Relaxed crystal structures

CuFeSiS4 (I-4), relaxed in r2SCAN:
{"group": "I-4", "cell": {"a": 5.138, "c": 10.321}, "sites": [["Cu", "2a", 0, 0, 0], ["Si", "2b", 0, 0, 0.5], ["Fe", "2c", 0, 0.5, 0.25], ["S", "8g", 0.2688, 0.2579, 0.123]]}

Cu2SiS3 (Cc), relaxed in r2SCAN:
{"group": "Cc", "cell": {"a": 10.965, "b": 6.316, "c": 7.007, "beta": 120.52}, "sites": [["Si", "4a", 0, 0.0828, 0], ["Cu", "4a", 0.3508, 0.0858, 0.0348], ["Cu", "4a", 0.6838, 0.0802, 0.009], ["S", "4a", 0.1291, 0.0748, 0.3768], ["S", "4a", 0.4761, 0.096, 0.409], ["S", "4a", 0.8112, 0.0867, 0.3833]]}

Cu2SiS3 (Imm2), no spin, relaxed in r2SCAN:
{"group": "Imm2", "cell": {"a": 10.915, "b": 3.632, "c": 5.27}, "sites": [["Si", "2a", 0, 0, 0], ["Cu", "4c", 0.3366, 0, 0.0317], ["S", "2b", 0, 0.5, 0.2563], ["S", "4c", 0.1627, 0, 0.7897]]}

Cu2SiS3 (C2), relaxed in r2SCAN:
{"group": "C2", "cell": {"a": 11.465, "b": 5.22, "c": 10.951, "beta": 107.04}, "sites": [["Si", "2a", 0, 0, 0], ["Si", "4c", 0.1669, 0.5336, 0.5594], ["Cu", "4c", 0.003, -0.0006, 0.3344], ["Cu", "4c", 0.1595, 0.4986, 0.2127], ["Cu", "4c", 0.1662, 0.5071, 0.8923], ["S", "2b", 0, 0.2904, 0.5], ["S", "4c", -0.0043, 0.2363, 0.1598], ["S", "4c", 0.1607, 0.7715, 0.0531], ["S", "4c", 0.1773, 0.7579, 0.3928], ["S", "4c", 0.1663, 0.7502, 0.7173]]}

Cu2SiS3 (C2), relaxed in HSE06:
{"group": "C2", "cell": {"a": 11.476, "b": 5.294, "c": 11.052, "beta": 106.2}, "sites": [["Si", "2a", 0, 0, 0], ["Si", "4c", 0.1667, 0.5381, 0.5577], ["Cu", "4c", 0.0039, -0.0051, 0.3314], ["Cu", "4c", 0.1579, 0.489, 0.2028], ["Cu", "4c", 0.1659, 0.5089, 0.8931], ["S", "2b", 0, 0.3037, 0.5], ["S", "4c", -0.0061, 0.2317, 0.1578], ["S", "4c", 0.1596, 0.7769, 0.052], ["S", "4c", 0.1816, 0.7613, 0.3957], ["S", "4c", 0.1665, 0.7492, 0.714]]}

Cu2SiS3 (P42/mnm), relaxed in r2SCAN:
{"group": "P4_2/mnm", "cell": {"a": 6.322, "c": 10.947}, "sites": [["Si", "4g", 0.3298, 0.6702, 0], ["Cu", "8j", 0.1593, 0.1593, 0.1624], ["S", "4f", 0.3202, 0.3202, 0], ["S", "8j", 0.2951, 0.2951, 0.3389]]}

Cu2SiS3 (P31), relaxed in r2SCAN:
{"group": "P3_1", "cell": {"a": 6.357, "c": 8.953}, "sites": [["Si", "3a", 0.2233, 0.1242, 0], ["Cu", "3a", 0.5518, 0.7769, 0.012], ["Cu", "3a", 0.881, 0.4437, 0.0149], ["S", "3a", 0.2075, 0.1031, 0.2515], ["S", "3a", 0.5647, 0.7799, 0.265], ["S", "3a", 0.8886, 0.423, 0.2705]]}
